Relaxed surfaces of Fe6CoSi (P4/mmm)

Miller indices refer to the conventional cell with roughly a = 4.0 Å, c = 5.6 Å. A slab's termination, or an adsorbate's site, needn't be the most stable one. Unless it was free, the lattice is the bulk crystal's, which may come from another functional.

A (100) slab (3 Co, 18 Fe and 3 Si atoms, net moment 52.6 μB), relaxed in r2SCAN with the first 8 atoms held:
24
Lattice="3.9725 0 0 0 5.7854 0 0 0 24.0712" pbc="T T F"
Si 1.986 0 11.042
Fe 0 1.475 11.042
Fe 1.986 2.893 11.042
Fe 0 4.311 11.042
Fe 0 0 13.029
Fe 1.986 1.475 13.029
Co 0 2.893 13.029
Fe 1.986 4.311 13.029
Fe 1.986 2.893 7.045
Si 1.986 0 7.105
Fe 0 1.432 7.085
Fe 0 4.354 7.085
Co 0 2.893 9.039
Fe 0 0 9.085
Fe 1.986 1.482 9.053
Fe 1.986 4.304 9.053
Si 1.986 0 15.033
Fe 0 1.462 15.024
Fe 1.986 2.893 15.023
Fe 0 4.323 15.024
Fe 0 0 16.915
Co 0 2.893 16.929
Fe 1.986 1.506 17.059
Fe 1.986 4.28 17.059

A (112) slab (6 Co, 36 Fe and 6 Si atoms, net moment 105.5 μB), relaxed in r2SCAN:
48
Lattice="5.618 0 0 0 8.0643 0 0 0 24.2553" pbc="T T F"
Fe 0 0.327 7.145
Fe 1.479 2.257 7.069
Fe 4.139 2.257 7.069
Fe 0 4.252 7.096
Si 2.809 4.318 7.07
Fe 1.409 6.344 7.101
Fe 4.209 6.344 7.101
Co 2.809 0.257 7.206
Fe 1.395 0.225 9.102
Fe 4.223 0.225 9.102
Si 0 2.262 9.086
Fe 2.809 2.264 9.13
Fe 1.396 4.286 9.105
Fe 4.222 4.286 9.105
Co 0 6.293 9.093
Fe 2.809 6.275 9.106
Fe 0 0.247 11.135
Si 2.809 0.243 11.128
Fe 1.395 2.284 11.148
Fe 4.223 2.284 11.148
Fe 0 4.288 11.116
Co 2.809 4.282 11.113
Fe 1.406 6.278 11.1
Fe 4.212 6.278 11.1
Co 0 2.299 13.142
Fe 2.809 2.293 13.139
Fe 1.414 4.297 13.108
Fe 4.204 4.297 13.108
Si 0 6.338 13.127
Fe 2.809 6.334 13.12
Fe 1.403 0.303 13.155
Fe 4.215 0.303 13.155
Fe 0 0.306 15.15
Fe 0 4.318 15.125
Co 2.809 0.288 15.162
Fe 1.413 2.295 15.15
Fe 4.205 2.295 15.15
Si 2.809 4.319 15.17
Fe 1.414 6.356 15.153
Fe 4.204 6.356 15.153
Co 0 6.324 17.049
Fe 2.809 6.254 17.11
Fe 1.4 0.237 17.155
Fe 4.218 0.237 17.155
Si 0 2.263 17.185
Fe 2.809 2.329 17.159
Fe 1.33 4.324 17.186
Fe 4.288 4.324 17.186

A (113) slab (7 Co, 42 Fe and 7 Si atoms, net moment 123.8 μB), relaxed in r2SCAN with the first 20 atoms held:
56
Lattice="5.618 0 0 2.809 10.2218 0 0 0 24.8483" pbc="T T F"
Co 2.809 7.228 10.624
Fe 5.618 7.228 10.624
Fe 4.213 9.188 10.998
Fe 7.022 9.188 10.998
Fe 2.809 0.959 11.419
Si 5.618 0.959 11.419
Fe 1.404 2.951 11.84
Fe 4.213 2.951 11.84
Fe 2.809 4.912 12.214
Co 5.618 4.912 12.214
Fe 4.213 6.872 12.588
Fe 7.022 6.872 12.588
Fe 2.809 8.865 13.009
Si 5.618 8.865 13.009
Fe 1.404 0.635 13.429
Fe 4.213 0.635 13.429
Co 2.809 2.596 13.804
Fe 5.618 2.596 13.804
Fe 1.404 4.557 14.178
Fe 4.213 4.557 14.178
Fe 4.214 9.964 7.164
Fe 7.022 9.964 7.164
Fe 2.809 1.739 7.547
Co 5.618 1.671 7.552
Fe 1.338 3.653 7.81
Fe 4.279 3.653 7.81
Fe 2.809 5.591 8.267
Si 5.618 5.635 8.259
Fe 4.224 7.613 8.592
Fe 7.012 7.613 8.592
Co 5.618 9.563 9.039
Fe 2.809 9.565 9.07
Fe 1.406 1.317 9.438
Fe 4.212 1.317 9.438
Si 2.809 3.304 9.802
Fe 5.618 3.301 9.846
Fe 4.206 5.277 10.24
Fe 7.03 5.277 10.24
Si 2.809 6.529 14.615
Fe 5.618 6.529 14.581
Fe 4.211 8.512 15.008
Fe 7.025 8.512 15.008
Fe 2.809 0.249 15.379
Co 5.618 0.24 15.386
Fe 1.39 2.213 15.755
Fe 4.228 2.213 15.755
Fe 2.809 4.152 16.235
Si 5.618 4.162 16.156
Fe 4.282 6.144 16.61
Fe 6.954 6.144 16.61
Fe 2.809 8.036 16.892
Co 5.618 8.123 16.88
Fe 4.179 10.046 17.353
Fe 7.057 10.046 17.353
Si 2.809 1.748 17.6
Fe 5.618 1.915 17.665

A (111) slab (10 Co, 60 Fe and 10 Si atoms, net moment 177.9 μB), relaxed in r2SCAN:
80
Lattice="5.618 0 0 0 12.8626 0 0 0 26.7744" pbc="T T F"
Fe 2.809 2.914 7.129
Co 0 2.678 7.203
Fe 1.425 0.838 7.709
Fe 4.193 0.838 7.709
Fe 1.37 7.312 7.781
Fe 4.248 7.312 7.781
Fe 0 5.301 8.321
Si 2.809 5.315 8.295
Si 0 11.734 8.295
Fe 2.809 11.706 8.333
Fe 1.343 9.718 8.81
Fe 4.275 9.718 8.81
Fe 1.406 3.36 8.946
Fe 4.212 3.36 8.946
Fe 0 1.417 9.62
Co 2.809 1.44 9.6
Co 0 7.867 9.602
Fe 2.809 7.91 9.604
Fe 1.403 5.954 10.239
Fe 4.215 5.954 10.239
Fe 1.412 12.365 10.206
Fe 4.206 12.365 10.206
Fe 0 10.423 10.81
Si 2.809 10.394 10.753
Si 0 3.996 10.878
Fe 2.809 4.017 10.895
Fe 1.401 2.055 11.49
Fe 4.217 2.055 11.49
Fe 1.404 8.502 11.493
Fe 4.214 8.502 11.493
Co 0 0.146 12.107
Fe 2.809 0.158 12.109
Fe 0 6.618 12.142
Co 2.809 6.61 12.135
Fe 1.414 11.114 12.721
Fe 4.204 11.114 12.721
Fe 1.396 4.712 12.783
Fe 4.222 4.712 12.783
Fe 0 2.751 13.387
Si 2.809 2.751 13.387
Si 0 9.182 13.387
Fe 2.809 9.182 13.387
Fe 1.396 0.789 13.992
Fe 4.222 0.789 13.992
Fe 1.414 7.25 14.053
Fe 4.204 7.25 14.053
Fe 0 11.746 14.632
Co 2.809 11.754 14.639
Fe 2.809 5.343 14.666
Co 0 5.355 14.667
Fe 1.401 3.447 15.284
Fe 4.217 3.447 15.284
Fe 1.404 9.862 15.282
Fe 4.214 9.862 15.282
Si 0 1.506 15.897
Fe 2.809 1.484 15.879
Fe 0 7.941 15.964
Si 2.809 7.97 16.021
Fe 1.403 12.41 16.536
Fe 4.215 12.41 16.536
Fe 1.412 5.999 16.568
Fe 4.206 5.999 16.568
Fe 0 4.084 17.154
Co 2.809 4.062 17.175
Co 0 10.497 17.172
Fe 2.809 10.454 17.171
Fe 1.406 2.141 17.828
Fe 4.212 2.141 17.828
Fe 1.343 8.646 17.964
Fe 4.275 8.646 17.964
Fe 2.809 6.658 18.441
Fe 0 0.201 18.453
Si 2.809 0.186 18.48
Si 0 6.63 18.479
Fe 1.37 11.052 18.994
Fe 4.248 11.052 18.994
Fe 1.425 4.663 19.066
Fe 4.193 4.663 19.066
Fe 2.809 2.587 19.645
Co 0 2.823 19.572

A (102) slab (5 Co, 30 Fe and 5 Si atoms, net moment 88.6 μB), relaxed in r2SCAN with the first 16 atoms held:
40
Lattice="3.9725 0 0 0 9.8282 0 0 0 24.7086" pbc="T T F"
Fe 1.986 1.062 10.623
Fe 1.986 3.503 10.6
Fe 1.986 5.943 10.578
Si 1.986 8.417 10.6
Fe 0 4.338 11.747
Co 0 1.897 11.77
Fe 0 6.811 11.77
Fe 0 9.285 11.792
Fe 1.986 0.291 12.939
Fe 1.986 2.732 12.916
Si 1.986 5.206 12.939
Fe 1.986 7.679 12.962
Fe 0 1.126 14.085
Fe 0 3.6 14.108
Fe 0 6.074 14.131
Co 0 8.514 14.108
Fe 0 3.32 7.15
Fe 0 0.836 7.182
Fe 0 5.816 7.183
Co 0 8.259 7.243
Si 1.986 1.903 8.171
Fe 1.986 4.337 8.224
Fe 1.986 9.272 8.155
Fe 1.986 6.782 8.266
Fe 0 2.67 9.434
Co 0 5.118 9.434
Fe 0 7.56 9.422
Fe 0 0.193 9.459
Fe 1.986 9.359 15.205
Si 1.986 1.992 15.254
Fe 1.986 4.459 15.312
Fe 1.986 6.913 15.261
Fe 0 0.338 16.482
Fe 0 2.792 16.484
Co 0 5.255 16.455
Fe 0 7.671 16.505
Fe 1.986 3.686 17.508
Fe 1.986 6.253 17.527
Si 1.986 8.689 17.459
Fe 1.986 1.265 17.655

A (103) slab (6 Co, 36 Fe and 6 Si atoms, net moment 106.6 μB), relaxed in r2SCAN with the first 18 atoms held:
48
Lattice="3.9725 0 0 0 13.2476 0 0 0 24.4984" pbc="T T F"
Fe 0 0.096 10.489
Fe 1.986 6.744 10.54
Fe 0 2.527 10.948
Fe 1.986 9.15 10.948
Fe 0 4.957 11.407
Fe 1.986 11.557 11.356
Si 1.986 0.74 11.815
Co 0 7.364 11.815
Fe 0 9.77 12.224
Fe 1.986 3.171 12.275
Fe 1.986 5.577 12.683
Fe 0 12.201 12.683
Fe 0 1.384 13.142
Fe 1.986 7.983 13.091
Co 0 3.79 13.55
Si 1.986 10.414 13.55
Fe 0 6.196 13.959
Fe 1.986 12.844 14.009
Fe 1.986 0.542 7.191
Fe 1.986 3.055 7.574
Fe 0 9.476 7.568
Fe 1.986 5.455 7.914
Fe 0 12.003 7.93
Co 0 1.248 8.341
Si 1.986 7.89 8.389
Fe 1.986 10.314 8.717
Fe 0 3.732 8.75
Fe 0 6.147 9.187
Fe 1.986 12.72 9.244
Fe 1.986 1.896 9.613
Fe 0 8.538 9.703
Si 1.986 4.302 10.108
Co 0 10.939 10.077
Fe 1.986 1.995 14.422
Fe 0 8.634 14.396
Fe 1.986 4.427 14.789
Fe 0 11.052 14.864
Co 0 0.219 15.287
Si 1.986 6.777 15.336
Fe 0 2.568 15.765
Fe 1.986 9.17 15.802
Fe 0 5.037 16.094
Fe 1.986 11.656 16.15
Fe 0 7.598 16.522
Fe 1.986 0.852 16.584
Si 1.986 3.282 16.812
Co 0 9.976 16.889
Fe 0 12.383 17.343

A (312) slab (9 Co, 54 Fe and 9 Si atoms, net moment 160.5 μB), relaxed in r2SCAN:
72
Lattice="8.0643 0 0 0.2368 9.8254 0 0 0 23.3805" pbc="T T F"
Fe 4.01 3.891 7.131
Fe 4.178 6.415 7.146
Fe 8.055 6.384 7.13
Fe 8.248 8.82 7.143
Fe 4.176 8.893 7.057
Si 8.008 1.434 7.196
Fe 8.144 3.844 7.161
Co 3.989 1.493 7.261
Fe 6 0.005 8.135
Fe 1.982 2.443 8.144
Fe 6.024 2.475 8.146
Si 6.103 4.94 8.146
Fe 2.105 7.292 8.144
Co 2.057 4.849 8.196
Fe 6.135 7.402 8.206
Fe 2.191 9.769 8.239
Fe 8.125 5.677 9.345
Fe 3.993 0.732 9.395
Fe 7.98 0.735 9.447
Fe 4 3.179 9.389
Fe 8.055 3.196 9.438
Fe 4.079 5.62 9.365
Si 4.12 8.08 9.433
Co 8.18 8.117 9.378
Co 5.989 1.567 10.519
Fe 2.035 4.024 10.53
Fe 6.015 4.009 10.534
Fe 2.081 6.467 10.522
Fe 6.098 6.481 10.529
Fe 6.183 8.96 10.494
Si 1.947 1.558 10.566
Fe 2.114 8.907 10.553
Fe 3.996 2.379 11.677
Fe 7.984 2.354 11.728
Co 4.032 4.818 11.69
Si 8.064 4.818 11.69
Fe 4.069 7.258 11.704
Fe 8.145 7.283 11.652
Fe 4.151 9.731 11.69
Fe 8.183 9.731 11.69
Fe 5.95 0.729 12.827
Fe 2.049 5.628 12.847
Si 6.117 8.079 12.815
Fe 1.881 0.677 12.886
Fe 1.967 3.156 12.851
Fe 5.983 3.17 12.858
Fe 6.029 5.612 12.85
Co 2.076 8.07 12.861
Si 3.944 1.557 13.947
Fe 8.074 6.44 13.942
Fe 8.148 8.902 13.934
Co 7.949 1.519 14.002
Fe 3.985 4.017 14.016
Fe 8.003 3.96 14.036
Fe 4.064 6.458 13.991
Fe 4.071 8.905 13.986
Fe 6.11 9.694 15.141
Fe 1.929 2.235 15.175
Fe 5.959 2.345 15.236
Si 1.961 4.697 15.235
Co 6.008 4.788 15.184
Fe 2.041 7.161 15.234
Fe 6.082 7.194 15.236
Fe 2.064 9.631 15.246
Co 4.075 8.144 16.12
Fe 7.88 0.817 16.237
Fe 3.887 3.222 16.234
Fe 4.054 5.745 16.25
Fe 7.985 5.793 16.22
Si 8.12 8.203 16.184
Fe 3.889 0.744 16.323
Fe 8.074 3.253 16.25

A (001) slab (8 Co, 48 Fe and 8 Si atoms, net moment 142.8 μB), relaxed in r2SCAN:
64
Lattice="3.9725 0 0 0 15.89 0 0 0 25.7109" pbc="T T F"
Fe 0 15.695 7.127
Si 1.986 10.061 7.225
Fe 0 11.935 7.172
Si 1.986 13.953 7.258
Fe 1.986 0.095 8.526
Fe 0 1.92 8.496
Fe 0 5.97 8.545
Fe 1.986 7.964 8.469
Fe 0 9.876 8.489
Fe 1.986 3.928 8.557
Fe 1.986 11.958 8.582
Fe 0 13.894 8.603
Co 0 3.965 9.91
Fe 1.986 5.955 9.931
Co 0 7.923 9.916
Fe 1.986 9.908 9.946
Co 0 0.023 9.994
Fe 1.986 2.015 10.002
Co 0 11.898 10
Fe 1.986 13.925 10.018
Fe 1.986 0.022 11.403
Fe 0 1.998 11.401
Fe 1.986 3.991 11.397
Fe 0 5.948 11.375
Fe 1.986 7.925 11.362
Fe 0 9.921 11.365
Fe 1.986 11.909 11.379
Fe 0 13.909 11.398
Fe 0 7.943 12.833
Si 1.986 9.93 12.834
Si 1.986 13.91 12.838
Si 1.986 1.985 12.877
Fe 0 3.971 12.858
Si 1.986 5.965 12.873
Fe 0 11.916 12.853
Fe 0 15.888 12.878
Fe 0 1.976 14.346
Fe 1.986 3.964 14.332
Fe 0 5.964 14.313
Fe 1.986 7.967 14.308
Fe 0 9.943 14.31
Fe 1.986 11.936 14.314
Fe 0 13.893 14.336
Fe 1.986 15.87 14.349
Co 0 3.953 15.711
Fe 1.986 5.98 15.693
Co 0 7.968 15.717
Fe 1.986 9.96 15.709
Fe 1.986 1.963 15.765
Co 0 11.91 15.801
Fe 1.986 13.9 15.78
Co 0 15.868 15.795
Fe 1.986 4.013 17.129
Fe 0 5.949 17.108
Fe 1.986 0.019 17.242
Fe 0 1.931 17.221
Fe 1.986 8.04 17.184
Fe 0 9.865 17.215
Fe 1.986 11.873 17.154
Fe 0 13.915 17.166
Si 1.986 2.116 18.486
Fe 0 3.99 18.539
Si 1.986 6.008 18.453
Fe 0 7.75 18.583
